Relaxed point defects in MnGaSi (I4/mmm)

Each is one defect in a periodic cell, named by the atoms that it adds and removes. Nearby atoms may have rearranged, and its site needn't be the most stable one. Unless it was free, the lattice is the bulk crystal's, which may come from another functional.

One Ga vacancy (Ga19Mn20Si20, net moment 10.3 μB), relaxed in r2SCAN:
59
Lattice="-8.8204 2.9401 0 -2.9401 -8.8204 0 -4.4102 -1.4701 9.1655" pbc="T T T"
Ga -4.561 -7.199 1.187
Ga -7.325 -4.4 1.157
Ga -10.121 -4.26 1.19
Ga -1.613 -1.623 1.179
Ga -7.191 1.313 1.19
Ga -7.344 -7.346 1.258
Ga -4.436 -4.4 1.258
Ga -10.277 -1.468 1.256
Ga -7.33 -1.493 1.26
Ga -4.418 -1.485 1.259
Mn -11.759 -5.883 2.46
Mn -8.878 -5.88 2.811
Mn -5.912 -5.88 2.823
Mn -11.764 -3.011 2.815
Mn -2.936 -2.979 2.833
Mn -8.811 -2.91 2.824
Mn -5.878 -2.943 2.819
Mn -5.838 -0.003 2.834
Mn -2.858 -0.014 2.82
Mn -8.807 0.074 2.822
Si -10.258 -7.364 3.897
Si -7.334 -7.359 3.878
Si -4.432 -7.334 3.894
Si -10.27 -4.392 3.881
Si -7.368 -4.396 3.858
Si -4.426 -4.432 3.875
Si -10.28 -1.475 3.878
Si -4.382 -1.493 3.881
Si -7.329 -1.444 3.877
Si -10.302 1.435 3.906
Si -5.848 -8.839 5.277
Si -8.806 -5.879 5.261
Si -5.911 -5.86 5.28
Si -11.767 -2.945 5.265
Si -8.79 -2.903 5.275
Si -5.882 -2.941 5.274
Si -11.766 -0.042 5.289
Si -8.809 0.017 5.281
Si -5.831 -0.015 5.281
Mn -7.328 -7.355 6.348
Mn -7.388 -4.397 6.341
Mn -4.431 -4.444 6.341
Mn -4.377 -1.493 6.34
Mn -7.328 -1.431 6.342
Mn -13.198 -7.348 6.422
Mn -10.305 -7.299 6.43
Mn -13.189 -4.453 6.429
Mn -10.285 -1.496 6.354
Mn -10.352 -4.478 6.457
Si -11.81 -5.949 7.809
Ga -8.745 -8.892 7.923
Ga -14.784 -5.924 7.943
Ga -5.923 -5.828 7.947
Ga -5.871 -2.929 7.897
Ga -11.833 -0.043 7.926
Ga -8.708 -5.918 7.974
Ga -8.744 -2.89 7.954
Ga -11.794 -2.847 7.974
Ga -8.834 -0.085 7.962
